Relaxed structures: R-3m Th3N4(0001) on F-43m ZnSe(111)A

4 cells of Th3N4(0001) on 4 of ZnSe(111)A, with [11-20] along [10-1]; the film is strained by +3.1% and +3.1% in the plane and −3.2% along its normal. The learned potential PET-MAD placed the film on the substrate, for up to three pairs of terminations. DFT then relaxed up to 6 Å on each side of the interface, with the rest of the substrate held and the rest of the film rigid, and the same atoms of each slab alone.

The interface (32 N, 28 Se, 24 Th and 28 Zn atoms), relaxed in r2SCAN+rVV10:
112
Lattice="7.9828 0 0 -3.9914 6.9133 0 0 0 51.84" pbc="T T F"
Zn 5.972 1.14 6.597
Se -1.987 5.759 7.263
Se -0.062 2.266 7.361
Se 4.044 2.282 7.39
Se 2.007 5.814 7.395
Zn 1.977 3.442 8.128
Zn -1.993 3.614 8.311
Zn -3.844 6.835 8.313
Zn -0.131 6.833 8.316
Se 1.993 3.455 10.607
Se -1.996 3.461 10.736
Se -3.987 6.91 10.738
Se -0.004 6.912 10.742
Zn 1.996 1.152 11.511
Zn 5.987 1.152 11.511
Zn 0 4.609 11.511
Zn 3.991 4.609 11.511
Se 1.996 1.152 13.955
Se 5.987 1.152 13.955
Se 0 4.609 13.955
Se 3.991 4.609 13.955
Zn 0 2.304 14.77
Zn 3.991 2.304 14.77
Zn -1.996 5.761 14.77
Zn 1.996 5.761 14.77
Se 0 2.304 17.214
Se 3.991 2.304 17.214
Se -1.996 5.761 17.214
Se 1.996 5.761 17.214
Zn 0 0 18.029
Zn 3.991 0 18.029
Zn -1.996 3.457 18.029
Zn 1.996 3.457 18.029
Se 0 0 20.473
Se 3.991 0 20.473
Se -1.996 3.457 20.473
Se 1.996 3.457 20.473
Zn 1.996 1.152 21.288
Zn 5.987 1.152 21.288
Zn 0 4.609 21.288
Zn 3.991 4.609 21.288
Se 5.995 1.15 23.724
Se 1.978 1.152 23.722
Se -0.007 4.615 23.749
Se 3.986 4.628 23.722
Zn 3.988 2.309 24.441
Zn -0.003 2.313 24.565
Zn -1.999 5.766 24.565
Zn 1.989 5.763 24.566
Se 3.983 2.314 26.894
Se -0.007 2.148 27.001
Se 2.131 5.849 27.002
Se -2.161 5.862 26.999
Zn -1.925 3.517 27.572
Zn 1.911 3.508 27.587
Zn -0.012 6.83 27.574
N 3.976 0.023 29.586
N 1.993 3.462 29.601
N 5.965 3.467 29.584
Th 3.99 2.312 30.116
Th -0.016 2.353 30.1
Th -1.982 5.76 30.095
Th 1.953 5.757 30.1
N 7.966 0.015 30.273
N -0.024 4.628 31.669
N 2.128 1.239 31.893
N 5.805 1.261 31.867
N 3.979 4.452 31.887
Th -0.002 0.009 32.894
Th 3.977 0.059 33.005
Th 2.034 3.442 33.008
Th 5.931 3.446 33.012
N -0.015 2.318 34.11
N 3.976 2.318 34.11
N -2.011 5.775 34.11
N 1.981 5.775 34.11
Th 1.981 1.167 35.92
Th 5.972 1.167 35.92
Th -0.015 4.624 35.92
Th 3.977 4.624 35.92
N 3.977 0.015 36.432
N 7.968 0.015 36.432
N 1.981 3.471 36.432
N 5.973 3.471 36.432
N 1.98 1.167 38.319
N 5.972 1.167 38.319
N -0.016 4.624 38.319
N 3.976 4.624 38.319
Th 3.976 0.016 38.83
Th 7.967 0.016 38.83
Th 1.98 3.472 38.83
Th 5.972 3.472 38.83
N -0.015 2.318 40.641
N 3.976 2.318 40.641
N -2.011 5.774 40.641
N 1.98 5.774 40.641
Th 1.968 1.154 41.769
Th 5.959 1.154 41.769
Th -0.028 4.611 41.769
Th 3.963 4.611 41.769
N -0.006 0.015 42.922
N 3.985 0.015 42.922
N -2.002 3.472 42.922
N 1.99 3.472 42.922
Th -0.024 2.307 44.731
Th 3.968 2.307 44.731
Th -2.019 5.764 44.731
Th 1.972 5.764 44.731
N 1.973 1.158 45.199
N 5.965 1.158 45.199
N -0.022 4.615 45.199
N 3.969 4.615 45.199

The strained slab of R-3m Th3N4(0001) alone (32 N and 24 Th atoms), relaxed in r2SCAN+rVV10:
56
Lattice="7.9828 0 0 -3.9914 6.9133 0 0 0 30.24" pbc="T T F"
N 1.997 3.448 7.489
N 5.991 3.442 7.482
N 0.001 6.904 7.482
N 3.997 6.898 7.483
Th 0.001 2.286 7.937
Th 3.989 2.295 7.935
Th -1.993 5.743 7.934
Th 1.993 5.754 7.936
N 1.994 1.136 9.689
N 5.989 1.134 9.685
N -0.004 4.595 9.688
N 3.994 4.591 9.69
Th 1.997 3.446 10.801
Th 5.991 3.439 10.804
Th -0.001 6.901 10.804
Th 3.997 6.895 10.802
N -0.003 2.285 11.937
N 3.988 2.285 11.937
N -1.999 5.742 11.937
N 1.993 5.742 11.937
Th 1.993 1.134 13.746
Th 5.984 1.134 13.746
Th -0.003 4.591 13.746
Th 3.989 4.591 13.746
N 1.993 3.438 14.259
N 5.985 3.438 14.259
N -0.002 6.895 14.259
N 3.989 6.895 14.259
N 1.992 1.134 16.145
N 5.984 1.134 16.145
N -0.003 4.591 16.145
N 3.988 4.591 16.145
Th 1.992 3.439 16.657
Th 5.984 3.439 16.657
Th -0.003 6.896 16.657
Th 3.988 6.896 16.657
N -0.003 2.285 18.468
N 3.988 2.285 18.468
N -1.999 5.742 18.468
N 1.993 5.742 18.468
Th 1.98 1.121 19.596
Th 5.971 1.121 19.596
Th -0.016 4.578 19.596
Th 3.975 4.578 19.596
N 2.002 3.439 20.749
N 5.993 3.439 20.749
N 0.006 6.896 20.749
N 3.998 6.896 20.749
Th -0.011 2.274 22.558
Th 3.98 2.274 22.558
Th -2.007 5.731 22.558
Th 1.984 5.731 22.558
N 1.986 1.125 23.026
N 5.977 1.125 23.026
N -0.01 4.582 23.026
N 3.981 4.582 23.026

The interface (32 N, 28 Se, 24 Th and 28 Zn atoms), relaxed in r2SCAN+rVV10:
112
Lattice="7.9828 0 0 -3.9914 6.9133 0 0 0 53.76" pbc="T T F"
Se 3.997 2.266 7.44
Se -1.95 5.787 7.446
Se 1.966 5.786 7.441
Zn 4 0.006 8.419
Zn 2.423 3.704 8.468
Zn 5.571 3.703 8.469
Zn 3.998 6.431 8.468
Se 0.004 0.018 10.842
Se 1.983 3.449 10.841
Se -1.98 3.45 10.846
Se 3.994 0.002 10.869
Zn 2.017 1.144 11.666
Zn 5.972 1.144 11.665
Zn 0.002 4.631 11.665
Zn 3.991 4.611 11.674
Se 1.996 1.152 14.111
Se 5.987 1.152 14.111
Se 0 4.609 14.111
Se 3.991 4.609 14.111
Zn 0 2.304 14.926
Zn 3.991 2.304 14.926
Zn -1.996 5.761 14.926
Zn 1.996 5.761 14.926
Se 0 2.304 17.37
Se 3.991 2.304 17.37
Se -1.996 5.761 17.37
Se 1.996 5.761 17.37
Zn 0 0 18.185
Zn 3.991 0 18.185
Zn -1.996 3.457 18.185
Zn 1.996 3.457 18.185
Se 0 0 20.629
Se 3.991 0 20.629
Se -1.996 3.457 20.629
Se 1.996 3.457 20.629
Zn 1.996 1.152 21.444
Zn 5.987 1.152 21.444
Zn 0 4.609 21.444
Zn 3.991 4.609 21.444
Se 1.996 1.152 23.888
Se 5.987 1.152 23.888
Se 0 4.609 23.888
Se 3.991 4.609 23.888
Zn -0.03 2.284 24.675
Zn 4.025 2.285 24.683
Zn 1.998 5.798 24.676
Zn -1.993 5.76 24.794
Se -0.125 2.222 27.1
Se 4.133 2.224 27.112
Zn 2.006 3.451 27.138
Se 2.006 5.911 27.102
Se -1.985 5.757 27.31
Zn -1.974 3.476 28.291
Zn -3.955 6.895 28.286
Zn -0.004 6.887 28.292
Se 1.971 3.468 29.455
N -1.975 3.506 30.336
N -3.927 6.88 30.33
N -0.032 6.873 30.338
Th 6.016 1.139 31.15
Th 2.011 1.082 31.178
Th -0.061 4.646 31.19
Th 4.061 4.633 31.176
N 2.076 3.418 32.102
N -1.983 5.753 32.569
N -0.361 2.056 32.868
N 4.439 2.05 32.892
N 2.034 6.205 32.871
Th 4.135 0.049 34.13
Th 7.918 0.04 34.12
Th 6.02 3.316 34.129
Th 2.037 3.436 34.221
N 2.037 1.132 35.276
N 6.028 1.132 35.276
N 0.041 4.589 35.276
N 4.033 4.589 35.276
Th 0.041 2.285 37.086
Th 4.032 2.285 37.086
Th -1.955 5.741 37.086
Th 2.036 5.741 37.086
N -1.955 3.437 37.599
N 2.037 3.437 37.599
N -3.95 6.894 37.599
N 0.041 6.894 37.599
N 0.04 2.284 39.485
N 4.031 2.284 39.485
N -1.956 5.741 39.485
N 2.036 5.741 39.485
Th -1.956 3.437 39.996
Th 2.035 3.437 39.996
Th -3.952 6.894 39.996
Th 0.04 6.894 39.996
N 2.037 1.131 41.807
N 6.029 1.131 41.807
N 0.042 4.588 41.807
N 4.033 4.588 41.807
Th 0.045 2.267 42.935
Th 4.037 2.267 42.935
Th -1.95 5.724 42.935
Th 2.041 5.724 42.935
N -1.951 3.445 44.088
N 2.04 3.445 44.088
N -3.947 6.902 44.088
N 0.045 6.902 44.088
Th 2.042 1.119 45.897
Th 6.034 1.119 45.897
Th 0.047 4.576 45.897
Th 4.038 4.576 45.897
N 0.045 2.274 46.365
N 4.036 2.274 46.365
N -1.951 5.731 46.365
N 2.04 5.731 46.365
